Relaxed structures: Pnma Ru2Si(001) on Cmc21 HfGeTe4(010)

2 cells of Ru2Si(001) on 1 of HfGeTe4(010), with [010] along [100]; the film is strained by +4.9% and −0.6% in the plane and −2.0% along its normal. The learned potential PET-MAD placed the film on the substrate, for up to three pairs of terminations. DFT then relaxed up to 6 Å on each side of the interface, with the rest of the substrate held and the rest of the film rigid, and the same atoms of each slab alone.

The interface (6 Ge, 6 Hf, 32 Ru, 16 Si and 24 Te atoms), relaxed in r2SCAN+rVV10:
84
Lattice="3.9803 0 0 0 11.0356 0 0 0 51.2" pbc="T T F"
Te 0.003 10.693 6.771
Te 0.002 2.099 8.017
Te 1.984 8.017 8.359
Hf 1.988 0.031 8.898
Te 1.99 4.679 10.024
Ge 3.978 7.636 10.123
Ge 1.988 2.111 10.801
Te 3.98 10.209 10.906
Hf 0 5.528 12.026
Te 0 2.525 12.549
Te 1.99 7.589 12.857
Te 1.99 5.193 14.191
Te 1.99 10.711 14.809
Te 1.99 2.071 16.142
Te 0 8.043 16.451
Hf 0 0.01 16.974
Te 0 4.68 18.123
Ge 1.99 7.607 18.197
Ge 0 2.09 18.9
Te 1.99 10.198 18.974
Hf 1.99 5.528 20.123
Te 1.99 2.525 20.646
Te 0 7.589 20.954
Te 0 5.193 22.288
Te 0 10.711 22.906
Te 0 2.071 24.24
Te 1.99 8.043 24.548
Hf 1.99 0.025 25.033
Ge 3.98 7.565 26.304
Te 1.987 4.713 26.713
Te 0 10.127 26.905
Ge 1.988 1.981 27.187
Hf 3.976 6.063 28.713
Te 3.977 1.448 29.027
Te 1.986 8.29 29.475
Te 1.985 4.339 29.967
Ru 3.974 2.969 31.156
Ru 3.975 8.136 31.189
Si 3.974 0.473 31.708
Si 3.975 5.988 31.875
Ru 1.984 9.968 32.249
Ru 1.984 4.535 32.447
Ru 1.984 1.652 32.766
Ru 1.984 7.212 33.087
Si 3.974 2.798 33.628
Si 3.974 8.562 33.608
Ru 3.974 10.964 33.983
Ru 3.974 5.24 34.06
Ru 1.984 3.495 34.907
Ru 1.984 9.287 34.903
Si 1.984 0.72 35.091
Si 1.984 5.966 35.229
Ru 3.974 7.353 35.852
Ru 3.975 1.825 35.969
Ru 3.974 4.573 36.568
Ru 3.974 10.091 36.568
Si 1.982 3.294 37.329
Si 1.982 8.812 37.329
Ru 1.985 0.857 37.579
Ru 1.985 6.374 37.579
Ru 3.971 2.587 38.538
Ru 3.971 8.104 38.538
Si 3.976 0.15 38.783
Si 3.976 5.667 38.783
Ru 1.984 4.384 39.546
Ru 1.984 9.902 39.546
Ru 1.984 1.636 40.15
Ru 1.984 7.154 40.15
Si 3.975 2.884 40.965
Si 3.975 8.402 40.965
Ru 3.972 5.348 41.238
Ru 3.972 10.866 41.238
Ru 1.984 3.584 42.126
Ru 1.984 9.102 42.126
Si 1.982 0.574 42.287
Si 1.982 6.092 42.287
Ru 3.972 1.855 43.244
Ru 3.972 7.373 43.244
Ru 3.976 4.532 43.793
Ru 3.976 10.05 43.793
Si 1.979 2.741 44.383
Si 1.979 8.258 44.383
Ru 1.984 0.253 44.539
Ru 1.984 5.771 44.539

The strained slab of Pnma Ru2Si(001) alone (32 Ru and 16 Si atoms), relaxed in r2SCAN+rVV10:
48
Lattice="3.9803 0 0 0 11.0356 0 0 0 26.88" pbc="T T F"
Ru 3.973 3.078 6.932
Ru 3.973 8.595 6.932
Si 3.973 0.554 7.107
Si 3.973 6.072 7.107
Ru 1.982 4.4 7.728
Ru 1.982 9.917 7.728
Ru 1.982 1.488 8.24
Ru 1.982 7.006 8.241
Si 3.973 2.749 9.192
Si 3.973 8.268 9.192
Ru 3.973 5.251 9.355
Ru 3.973 10.77 9.355
Ru 1.982 3.514 10.247
Ru 1.982 9.033 10.247
Si 1.983 0.449 10.528
Si 1.982 5.965 10.528
Ru 3.973 1.678 11.335
Ru 3.973 7.196 11.335
Ru 3.972 4.448 11.949
Ru 3.972 9.966 11.949
Si 1.981 3.169 12.71
Si 1.981 8.687 12.71
Ru 1.983 0.731 12.961
Ru 1.983 6.249 12.961
Ru 3.97 2.461 13.92
Ru 3.97 7.979 13.92
Si 3.974 0.024 14.165
Si 3.974 5.542 14.165
Ru 1.982 4.259 14.928
Ru 1.982 9.777 14.928
Ru 1.982 1.511 15.532
Ru 1.982 7.029 15.532
Si 3.974 2.758 16.347
Si 3.974 8.276 16.347
Ru 3.97 5.223 16.619
Ru 3.97 10.74 16.619
Ru 1.982 3.459 17.508
Ru 1.982 8.977 17.508
Si 1.98 0.449 17.668
Si 1.98 5.966 17.668
Ru 3.97 1.73 18.625
Ru 3.97 7.247 18.625
Ru 3.975 4.407 19.174
Ru 3.975 9.925 19.174
Si 1.978 2.615 19.765
Si 1.978 8.133 19.765
Ru 1.982 0.128 19.921
Ru 1.982 5.645 19.921
